Relaxed surfaces of HfAl2O5 (Pbam)

Miller indices refer to the conventional cell with roughly a = 6.9 Å, b = 8.1 Å, c = 5.5 Å. A slab's termination, or an adsorbate's site, needn't be the most stable one. Unless it was free, the lattice is the bulk crystal's, which may come from another functional.

A (110) slab (16 Al, 8 Hf and 40 O atoms), relaxed in r2SCAN with the first 20 atoms held:
64
Lattice="5.4948 0 0 0 10.6261 0 0 0 25.5052" pbc="T T F"
Hf 0 9.446 11.113
O 2.747 6.929 11.342
O 0 7.121 11.343
Al 2.747 4.093 11.36
O 1.31 0.741 11.856
O 4.184 0.741 11.856
Hf 0 5.398 12.585
Al 2.747 10.461 12.588
O 1.476 3.714 12.753
O 4.019 3.714 12.753
O 1.476 9.027 12.753
O 4.019 9.027 12.753
Hf 0 2.031 12.92
Al 2.747 7.593 12.917
O 1.31 6.688 13.649
O 4.184 6.688 13.649
Al 2.747 3.336 14.146
O 0 0.308 14.162
O 2.747 0.5 14.164
Hf 0 8.609 14.392
O 2.036 5.959 6.349
O 2.478 8.901 7.324
Al 2.684 4.838 7.546
Hf 1.388 7.332 7.469
O 4.219 4.15 7.672
O 1.514 3.746 8.132
O 2.66 6.409 8.811
O 0.039 6.449 8.859
Al 2.757 9.418 8.958
Hf 5.464 4.255 9.131
O 2.75 0.467 9.38
O 0.008 0.31 9.649
O 1.381 8.599 9.765
O 4.094 8.662 9.82
Al 1.395 1.438 10.116
Al 4.102 1.403 10.145
Al 4.085 6.833 10.105
Al 1.39 6.775 10.242
O 2.766 2.608 10.425
O 5.476 2.6 10.405
O 4.163 5.05 10.692
O 1.276 5.025 10.766
O 4.218 2.403 14.739
O 1.332 2.378 14.813
O 0.019 4.828 15.1
O 2.729 4.821 15.08
Al 4.105 0.654 15.263
Al 1.41 0.596 15.4
Al 1.393 6.026 15.36
Al 4.1 5.991 15.389
O 1.401 9.393 15.685
O 4.114 9.455 15.74
O 5.486 7.118 15.856
O 2.744 6.962 16.125
Hf 0.031 3.174 16.374
Al 2.737 8.637 16.548
O 5.456 0.979 16.647
O 2.835 1.019 16.694
O 3.981 3.683 17.373
O 1.276 3.278 17.833
Hf 4.107 0.097 18.036
Al 2.81 2.591 17.959
O 3.017 9.154 18.181
O 3.459 1.469 19.156

A (110) slab (16 Al, 8 Hf and 40 O atoms), relaxed in r2SCAN with the first 28 atoms held:
64
Lattice="5.4948 0 0 0 10.6261 0 0 0 25.0083" pbc="T T F"
O 1.31 0.741 10.463
O 4.184 0.741 10.463
Hf 0 5.398 11.192
Al 2.747 10.461 11.195
O 1.476 3.714 11.36
O 4.019 3.714 11.36
O 1.476 9.027 11.36
O 4.019 9.027 11.36
Hf 0 2.031 11.527
Al 2.747 7.593 11.524
O 1.31 6.688 12.256
O 4.184 6.688 12.256
O 0 0.308 12.769
O 2.747 0.5 12.771
Al 2.747 3.336 12.753
Hf 0 8.609 12.999
O 1.31 2.476 13.538
O 4.184 2.476 13.538
O 0 4.821 13.457
O 2.747 4.793 13.647
Al 1.408 0.658 13.986
Al 4.087 0.658 13.986
Al 1.408 5.971 13.986
Al 4.087 5.971 13.986
O 2.747 7.149 14.325
O 1.31 9.466 14.434
O 4.184 9.466 14.434
O 0 7.121 14.515
O 2.747 7.231 7.389
O 0 6.373 7.488
Al 2.747 9.082 7.774
O 2.747 0.287 7.856
Hf 0 4.438 7.878
O 0 0.29 8.215
O 1.313 8.767 8.637
O 4.182 8.767 8.637
Al 1.396 1.293 8.658
Al 4.099 1.293 8.658
Al 1.406 6.94 8.659
Al 4.089 6.94 8.659
O 0 2.593 8.782
O 2.747 2.517 8.864
O 1.425 4.918 9.079
O 4.07 4.918 9.079
Al 2.747 3.962 9.933
O 2.747 6.879 9.921
O 0 6.99 9.911
Hf 0 9.543 9.891
O 2.747 0.824 15.171
O 0 1.057 15.169
Hf 0 3.258 15.178
Al 2.747 8.622 15.366
O 1.328 5.313 15.79
O 4.167 5.313 15.79
Al 2.747 4.22 16.071
O 1.547 2.934 16.434
O 3.948 2.934 16.434
Hf 0 6.901 16.504
Hf 0 10.185 16.607
O 1.376 8.259 16.651
O 4.119 8.259 16.651
Al 2.747 1.423 16.813
O 1.422 0.439 17.527
O 4.072 0.439 17.527

A (121) slab (32 Al, 16 Hf and 80 O atoms), relaxed in r2SCAN with the first 60 atoms held:
128
Lattice="8.8406 0 0 -2.01 11.7927 0 0 0 27.9615" pbc="T T F"
O 1.811 4.099 11.636
O 0.152 8.253 11.7
O -1.795 10.677 11.72
Al 3.588 4.742 11.756
O 7.923 4.664 11.829
Al 2.54 10.599 11.793
O 6.902 1.119 11.916
Hf 6.888 8.446 11.91
Al 7.767 2.752 11.981
O 5.223 5.502 11.965
Al 1.639 0.061 12.255
O 2.56 1.662 12.351
Hf 0.76 6.015 12.463
O 2.51 8.909 12.454
Hf 4.665 1.859 12.557
O 0.905 10.757 12.565
O 2.865 6.212 12.669
Al 3.786 7.812 12.764
Al 6.499 5.121 13.038
O 0.202 2.371 13.055
O 7.364 6.754 13.103
Hf 5.368 11.22 13.109
O 6.343 3.209 13.191
Al 0.875 9.067 13.227
Al 1.838 3.131 13.264
O 5.211 8.989 13.3
O 3.263 11.413 13.32
O 3.614 3.775 13.384
O 0.774 0.018 13.889
O -0.902 9.144 13.877
O 1.236 4.713 14.072
O 0.902 7.379 14.085
O 7.236 0.956 14.578
O 5.578 5.11 14.642
Al 0.172 1.599 14.698
Al -0.875 7.457 14.734
O 3.63 7.534 14.662
O 4.508 1.521 14.771
O 1.808 2.36 14.907
Hf 3.473 5.303 14.852
O 1.477 9.77 14.858
Al 2.342 11.403 14.923
Al 5.055 8.711 15.197
O 5.976 10.312 15.292
Hf 6.186 2.872 15.405
O -0.905 5.766 15.396
O 6.33 7.615 15.507
Hf -0.76 10.509 15.499
O 8.29 3.069 15.611
Al 0.371 4.67 15.706
Al 3.083 1.978 15.98
O 3.949 3.611 16.045
O 3.618 11.021 15.997
O 2.927 0.067 16.132
Hf 1.952 8.078 16.051
O 1.795 5.846 16.242
Al 6.3 5.924 16.169
Al 5.253 11.782 16.205
O 0.199 0.632 16.325
O -0.152 8.271 16.261
O 8.012 3.392 7.935
O -0.933 6.537 8.016
O 0.08 11.289 8.076
O 5.377 8.432 8.475
Al 7.012 7.856 8.731
O 3.535 11.058 8.725
O 3.545 2.192 8.836
Al 7.904 1.96 8.867
O 1.466 4.368 8.955
O 2.289 7.76 9.014
Hf 3.649 0.053 9.05
Hf -0.74 4.948 9.141
O 8.136 0.189 9.169
Al 2.127 5.977 9.344
Al -1.156 11.078 9.348
O 6.219 1.87 9.361
Al 5.021 3.144 9.414
O 5.982 4.671 9.393
O -0.843 9.194 9.416
Hf 3.836 9.108 9.485
O 3.634 5.534 10.04
Al 0.802 8.42 10.035
Al 6.412 0.231 10.159
Hf 1.958 2.715 10.169
O 1.767 9.951 10.152
O -0.113 2.595 10.339
Al 5.291 6.163 10.349
O 0.728 6.383 10.339
O 6.853 7.033 10.333
O 1.813 0.485 10.351
O 4.599 0.492 10.943
O 4.253 3.185 11.015
O 4.635 7.854 11.063
O 4.347 10.462 11.099
O 6.597 1.546 16.946
O 4.493 6.062 16.862
O 4.206 8.67 16.898
O 6.252 4.238 17.019
O 2.123 2.136 17.623
O 0.197 4.245 17.611
O 1.988 9.491 17.629
O -0.728 10.141 17.622
Al 3.549 10.36 17.613
Hf 0.052 2.016 17.792
Al 4.438 4.5 17.802
O 7.074 6.572 17.81
Al -0.802 8.104 17.927
O 5.207 10.989 17.921
Al 5.829 1.586 18.547
O 0.843 7.33 18.546
Hf 5.004 7.415 18.477
O 4.869 0.06 18.568
O 4.632 2.861 18.601
Al 1.156 5.446 18.613
Al 6.714 10.546 18.617
O 2.715 4.542 18.793
Hf 0.74 11.575 18.821
Hf 7.201 4.677 18.911
O 6.551 8.763 18.947
O 0.544 0.363 19.007
O 7.305 2.539 19.125
Al 2.946 2.771 19.094
O 5.305 5.465 19.236
Al 1.829 8.668 19.23
O 3.464 8.091 19.486
O -0.08 5.234 19.886
O 0.933 9.987 19.946
O 2.838 1.339 20.027

A (201) slab (32 Al, 16 Hf and 80 O atoms), relaxed in r2SCAN:
128
Lattice="8.0593 0 0 0 12.9898 0 0 0 26.8204" pbc="T T F"
O 5.975 0.773 7.456
O 6.114 7.268 7.456
O 4.674 4.842 7.952
O 7.415 11.337 7.952
O 7.742 3.741 8.184
O 4.347 10.236 8.184
Al 6.895 2.051 8.315
O 2.701 2.311 8.317
Hf 6.539 5.538 8.313
Al 5.194 8.546 8.315
O 1.329 8.806 8.317
Hf 5.55 12.033 8.313
Al 4.106 3.294 8.562
Al 7.983 9.788 8.562
O 2.152 5.775 9.099
O 1.877 12.27 9.099
O 7.891 1.075 9.341
O 5.541 2.615 9.299
O 4.198 7.569 9.341
O 6.547 9.11 9.299
Al 2.625 0.9 9.425
Al 1.405 7.395 9.425
O 7.91 6.452 9.618
O 4.179 12.947 9.618
Al 3.907 5.776 9.682
Al 0.123 12.271 9.682
Hf 1.382 3.927 9.809
Hf 2.648 10.422 9.809
O 3.572 4.004 10.113
O 0.458 10.499 10.113
O 5.739 5.446 10.252
O 6.35 11.941 10.252
O 1.804 2.011 10.673
O 2.226 8.506 10.673
O 7.615 3.434 10.895
O 4.474 9.929 10.895
Al 5.159 0.195 11.144
Al 6.93 6.69 11.144
Al 0.065 1.576 11.161
Al 3.965 8.07 11.161
Hf 5.411 3.292 11.267
O 3.473 6.368 11.334
Hf 6.678 9.787 11.267
O 0.557 12.863 11.334
O 4.092 1.72 11.425
O 7.997 8.214 11.425
O 6.43 1.321 11.809
O 5.659 7.815 11.809
O 1.668 4.372 11.887
O 2.361 10.867 11.887
O 7.397 5.701 12.497
O 4.692 12.196 12.497
Al 0.029 4.004 12.674
Al 2.849 5.545 12.684
Al 4 10.499 12.674
Al 1.181 12.04 12.684
Hf 2.687 2.285 12.774
O 3.993 4.047 12.809
Hf 1.343 8.78 12.774
O 0.036 10.542 12.809
O 0.534 2.2 12.874
O 3.496 8.695 12.874
O 6.377 3.495 13.31
O 5.711 9.989 13.31
O 2.348 0.264 13.51
O 1.682 6.759 13.51
O 4.564 1.559 13.946
O 7.525 8.054 13.946
Hf 6.717 1.474 14.046
O 4.066 6.207 14.011
Hf 5.372 7.969 14.046
O 8.023 12.702 14.011
Al 5.211 4.709 14.137
Al 8.03 6.25 14.147
Al 6.878 11.204 14.137
Al 4.059 12.745 14.147
O 0.662 4.553 14.324
O 3.368 11.048 14.324
O 6.391 5.882 14.934
O 5.698 12.376 14.934
O 2.4 2.438 15.011
O 1.63 8.933 15.011
O 0.063 2.039 15.396
O 3.967 8.534 15.396
O 4.587 3.886 15.486
O 7.502 10.38 15.486
Hf 1.381 0.467 15.553
Hf 2.648 6.962 15.553
Al 4.095 2.184 15.659
Al 1.13 3.564 15.676
Al 7.994 8.678 15.659
Al 2.9 10.058 15.676
O 3.585 0.325 15.925
O 0.445 6.82 15.925
O 5.833 1.748 16.147
O 6.255 8.243 16.147
O 2.321 4.808 16.569
O 1.709 11.303 16.569
O 4.487 6.25 16.708
O 7.602 12.745 16.708
Hf 6.678 6.327 17.011
Hf 5.411 12.821 17.011
Al 4.153 4.478 17.138
Al 7.936 10.973 17.138
O 0.149 3.802 17.202
O 3.881 10.297 17.202
Al 6.655 2.859 17.395
Al 5.434 9.354 17.395
O 1.512 1.144 17.521
O 3.862 2.684 17.48
O 2.518 7.639 17.521
O 0.168 9.179 17.48
O 5.907 4.479 17.722
O 6.182 10.974 17.722
Al 0.076 0.465 18.258
Al 3.953 6.96 18.258
O 6.731 1.448 18.503
Al 2.866 1.708 18.505
Hf 1.52 4.716 18.508
O 5.358 7.943 18.503
Al 1.164 8.203 18.505
Hf 2.51 11.211 18.508
O 3.712 0.018 18.637
O 0.318 6.513 18.637
O 3.386 5.412 18.868
O 0.644 11.907 18.868
O 1.945 2.986 19.365
O 2.084 9.481 19.365

A (101) slab (24 Al, 12 Hf and 60 O atoms), relaxed in r2SCAN:
96
Lattice="8.0593 0 0 0 8.8406 0 0 0 26.9112" pbc="T T F"
O 3.348 1.016 7.244
O 1.496 7.372 7.171
O 0.294 5.299 7.714
O 2.317 3.43 7.769
Hf 2.339 5.484 7.879
Al 7.977 7.036 7.997
Al 2.566 8.56 8.011
Al 3.859 2.451 8.071
O 7.804 2.897 8.123
O 7.483 8.699 8.24
O 4.69 4.173 8.297
Al 7.017 1.438 8.42
O 3.613 7.096 8.396
O 6.294 6.468 8.489
O 5.375 1.609 8.713
Hf 6.682 4.506 8.75
O 1.596 0.656 9.386
Hf 1.39 2.74 9.6
Al 5.01 7.277 9.558
O 0.675 7.029 9.702
O 2.306 4.893 9.802
O 3.466 2.544 9.906
Al 0.051 8.642 10.101
O 7.451 1.552 10.34
Al 4.048 4.258 10.261
O 8.01 4.458 10.404
O 3.982 8.698 10.384
O 4.731 5.908 10.606
O 5.71 3.554 10.707
O 6.385 8.074 10.704
Hf 5.27 1.407 10.78
Al 1.152 5.841 10.872
O 1.61 2.236 11.72
Al 6.847 4.495 11.844
O 2.375 6.702 11.892
O 0.537 8.697 11.903
Hf 2.666 8.775 11.93
O 3.414 4.318 11.968
Al 4.032 5.97 12.321
Al 0.004 1.608 12.354
O 0.025 5.949 12.377
O 3.954 1.604 12.52
O 6.375 0.899 12.78
Hf 6.661 7.589 12.758
O 4.57 7.73 12.763
Al 2.801 3.037 12.917
O 7.372 3.22 12.856
O 5.721 5.425 12.922
Al 5.258 1.784 13.995
O 2.338 8.236 13.989
O 0.688 1.6 14.055
O 1.684 3.922 14.131
O 3.49 5.932 14.148
Hf 1.398 6.073 14.153
O 4.106 3.217 14.391
O 8.034 7.712 14.534
Al 8.055 3.213 14.557
Al 4.027 7.691 14.59
O 4.646 0.503 14.943
Hf 5.393 4.887 14.981
O 7.523 4.964 15.008
O 5.684 6.96 15.019
Al 1.212 0.326 15.067
O 6.449 2.585 15.191
Al 6.907 7.821 16.039
Hf 2.789 3.414 16.132
O 2.349 1.267 16.205
O 1.675 5.587 16.208
O 3.328 7.753 16.305
O 0.05 0.363 16.507
O 4.077 4.963 16.527
O 0.608 3.268 16.571
Al 4.011 0.563 16.65
Al 8.008 5.02 16.81
O 4.594 2.277 17.005
O 5.753 8.769 17.109
O 7.384 6.633 17.209
Hf 6.669 2.081 17.311
Al 3.049 6.384 17.353
O 6.463 4.165 17.525
Hf 1.378 0.315 18.161
O 2.684 3.212 18.198
O 1.765 7.193 18.422
Al 1.042 3.382 18.491
O 4.446 6.566 18.515
O 3.369 0.647 18.614
O 0.576 4.962 18.671
O 0.255 1.923 18.788
Al 4.2 2.369 18.84
Al 5.494 5.101 18.9
Al 0.082 6.626 18.914
Hf 5.721 8.177 19.032
O 5.742 1.391 19.142
O 7.766 8.362 19.197
O 4.711 3.804 19.667
O 6.563 6.289 19.74
